Relaxed structures: Ca3Mg2Cu2P4

One point defect at a time was put into Ca3Mg2Cu2P4: P vacancy (7-fold site); Ca vacancy (12-fold site); Ca vacancy (9-fold site). The perfect cell has 33 atoms. Its lattice was held, and the atoms relaxed.

A neutral P vacancy (7-fold site) in Ca3Mg2Cu2P4 (P-3m1), 33-atom cell, spin-polarized, relaxed in r2SCAN (VASP):
{"group": "P31m", "cell": {"a": 7.11, "c": 14.841}, "sites": [["Ca", "3c", 0, 0.329, 0.9989], ["Ca", "3c", 0, 0.3342, 0.739], ["Ca", "3c", 0, 0.3466, 0.2576], ["Cu", "1a", 0, 0, 0.1406], ["Cu", "2b", "1/3", "2/3", 0.1284], ["Cu", "3c", 0, 0.6656, 0.8681], ["Mg", "1a", 0, 0, 0.575], ["Mg", "2b", "1/3", "2/3", 0.5615], ["Mg", "3c", 0, 0.6946, 0.4377], ["P", "1a", 0, 0, 0.8679], ["P", "2b", "1/3", "2/3", 0.3847], ["P", "2b", "1/3", "2/3", 0.8691], ["P", "3c", 0, 0.6648, 0.6181], ["P", "3c", 0, 0.6671, 0.1302]]}

A neutral P vacancy (7-fold site) in Ca3Mg2Cu2P4 (P-3m1), 33-atom cell, spin-polarized, relaxed in PBEsol (VASP) (doubtful):
{"group": "P31m", "cell": {"a": 7.071, "c": 14.654}, "sites": [["Ca", "3c", 0, 0.6509, 0.7423], ["Ca", "3c", 0, 0.6656, 0.2607], ["Ca", "3c", 0, 0.6697, 0.0012], ["Cu", "1a", 0, 0, 0.8618], ["Cu", "2b", "1/3", "2/3", 0.8715], ["Cu", "3c", 0, 0.3339, 0.1318], ["Mg", "1a", 0, 0, 0.4239], ["Mg", "2b", "1/3", "2/3", 0.4392], ["Mg", "3c", 0, 0.3036, 0.5642], ["P", "1a", 0, 0, 0.1315], ["P", "2b", "1/3", "2/3", 0.1301], ["P", "2b", "1/3", "2/3", 0.6176], ["P", "3c", 0, 0.3316, 0.8688], ["P", "3c", 0, 0.3352, 0.3798]]}

A neutral Ca vacancy (12-fold site) in Ca3Mg2Cu2P4 (P-3m1), 33-atom cell, relaxed in r2SCAN (VASP):
{"group": "P-31m", "cell": {"a": 7.11, "c": 14.841}, "sites": [["Ca", "2c", "1/3", "2/3", 0], ["Ca", "2e", 0, 0, 0.2619], ["Ca", "4h", "1/3", "2/3", 0.2642], ["Cu", "6k", 0, 0.327, 0.8711], ["Mg", "6k", 0, 0.3332, 0.4374], ["P", "6k", 0, 0.3331, 0.6165], ["P", "6k", 0, 0.3379, 0.133]]}

A neutral Ca vacancy (12-fold site) in Ca3Mg2Cu2P4 (P-3m1), 33-atom cell, relaxed in PBEsol (VASP):
{"group": "P-31m", "cell": {"a": 7.071, "c": 14.654}, "sites": [["Ca", "2c", "1/3", "2/3", 0], ["Ca", "2e", 0, 0, 0.2605], ["Ca", "4h", "1/3", "2/3", 0.263], ["Cu", "6k", 0, 0.3275, 0.8718], ["Mg", "6k", 0, 0.3332, 0.437], ["P", "6k", 0, 0.3331, 0.6192], ["P", "6k", 0, 0.3372, 0.1319]]}

A neutral Ca vacancy (9-fold site) in Ca3Mg2Cu2P4 (P-3m1), 33-atom cell, relaxed in r2SCAN (VASP):
{"group": "P31m", "cell": {"a": 7.11, "c": 14.841}, "sites": [["Ca", "1a", 0, 0, 0.2685], ["Ca", "1a", 0, 0, 0.9932], ["Ca", "2b", "1/3", "2/3", 0.2687], ["Ca", "2b", "1/3", "2/3", 0.7306], ["Ca", "2b", "1/3", "2/3", 0.9955], ["Cu", "3c", 0, 0.326, 0.8604], ["Cu", "3c", 0, 0.6667, 0.1317], ["Mg", "3c", 0, 0.3412, 0.4416], ["Mg", "3c", 0, 0.6818, 0.569], ["P", "3c", 0, 0.3332, 0.1319], ["P", "3c", 0, 0.3452, 0.616], ["P", "3c", 0, 0.6616, 0.8701], ["P", "3c", 0, 0.6712, 0.3826]]}

A neutral Ca vacancy (9-fold site) in Ca3Mg2Cu2P4 (P-3m1), 33-atom cell, relaxed in PBEsol (VASP):
{"group": "P31m", "cell": {"a": 7.071, "c": 14.654}, "sites": [["Ca", "1a", 0, 0, 0.0065], ["Ca", "1a", 0, 0, 0.7334], ["Ca", "2b", "1/3", "2/3", 0.0043], ["Ca", "2b", "1/3", "2/3", 0.2675], ["Ca", "2b", "1/3", "2/3", 0.7329], ["Cu", "3c", 0, 0.3332, 0.8689], ["Cu", "3c", 0, 0.674, 0.1399], ["Mg", "3c", 0, 0.3185, 0.4308], ["Mg", "3c", 0, 0.6587, 0.5587], ["P", "3c", 0, 0.3285, 0.6195], ["P", "3c", 0, 0.338, 0.1297], ["P", "3c", 0, 0.6553, 0.3806], ["P", "3c", 0, 0.6668, 0.8685]]}
